Computed properties of NaVBr6 (F-43m)

This crystal was built from CsVCl6 (F-43m; itself a constructed crystal) by replacing Cl by Br, then replacing Cs by Na.

Method
VASP relaxed the cell in HSE06, with PBE PAW potentials (Na_pv, V_sv, Br), a 500 eV cutoff, Gaussian smearing of 0.02 eV, 25% exact exchange screened at 0.2 1/Å, and energies, forces and stresses corrected to twice the k-points along each axis by r2SCAN's change. That geometry also served for G0W0@r2SCAN (VASP). A copy was also relaxed with r2SCAN (VASP).

Computing times, on virtual CPUs of a shared Intel Xeon server
Method | k-points | One run
HSE06 (VASP) | 2×2×2 | not given
r2SCAN (VASP) | 5×5×5 | not given
rSCAN (GPAW) | 5×5×5 | 9.7 min on 8 CPUs
TASK (VASP) | 5×5×5 | not given
HSEsol (VASP) | 3×3×3 | not given
G0W0@r2SCAN (VASP) | 3×3×3 | not given
evGW@r2SCAN (VASP) | 2×2×2 | not given
One run is the wall time to compute the 8-atom cell from scratch, at fixed geometry with those k-points, plus any analysis of its bands, orbitals and charges, which differs between methods. Semilocal runs correct the energies, forces and stresses of HSE06 (VASP) for a coarse k-mesh, and a single run's time leaves them out.

A machine-learned potential finds that this structure, once disturbed, distorts and gains at least 43 meV per atom. The G0W0@r2SCAN gap is rough, as its basis and k-mesh aren't fully converged. The formation energy's elemental references include the Br2 molecule. Optical values are for the mean permittivity over polarisations, from direct transitions, broadened by 0.1 eV or more, and lack excitons, local fields and phonons. They have a k-mesh of their own (8×8×8), which can leave them a few per cent off. For G0W0@r2SCAN they come from the transitions of r2SCAN, all moved by the difference between the direct gaps, which can jump by a few tenths of an eV where that gap changes its k-point or its bands. For HSE06 they come from its own bands, often on a coarser mesh. The onset of absorption is not the band gap. In tests on known crystals, it was typically 23% too low in PBEsol and 8% too low in r2SCAN, but 9% too high with the hybrid HSE06. The HSE06 k-mesh is coarse, which can put its gap about 0.05 eV off.

Structure
The crystal is cubic, F-43m (No. 216), with a = 10.239 Å. Its sites are Br 24g (0.0142, 1/4, 1/4); V 4c (1/4, 1/4, 1/4); Na 4a (0, 0, 0).

Stability
At 0 K, PBEsol in the program GPAW finds it unstable, with imaginary vibration at the zone centre (down to 54i cm⁻¹).

Properties
Method | Band gap (eV) | Formation energy (eV/atom) | Volume per atom (Å³) | Onset of strong absorption (10 per μm), in eV
HSE06 | 1.17 | −0.926 | 33.55 | 1.66
G0W0@r2SCAN | 1.63 | n/a | n/a | 2.06
r2SCAN | 0.34 | −1.064 | 32.43 | 0.89

In HSE06 the gap is nearly direct; the valence edge is mainly Br p; the conduction edge is mainly V d. evGW@r2SCAN tends to overestimate gaps. The self-consistent evGW@r2SCAN in the program VASP gives a band gap of 2.71 eV. LDA+U in the program Quantum ESPRESSO disagrees on the volume per atom, giving 28.66 Å³.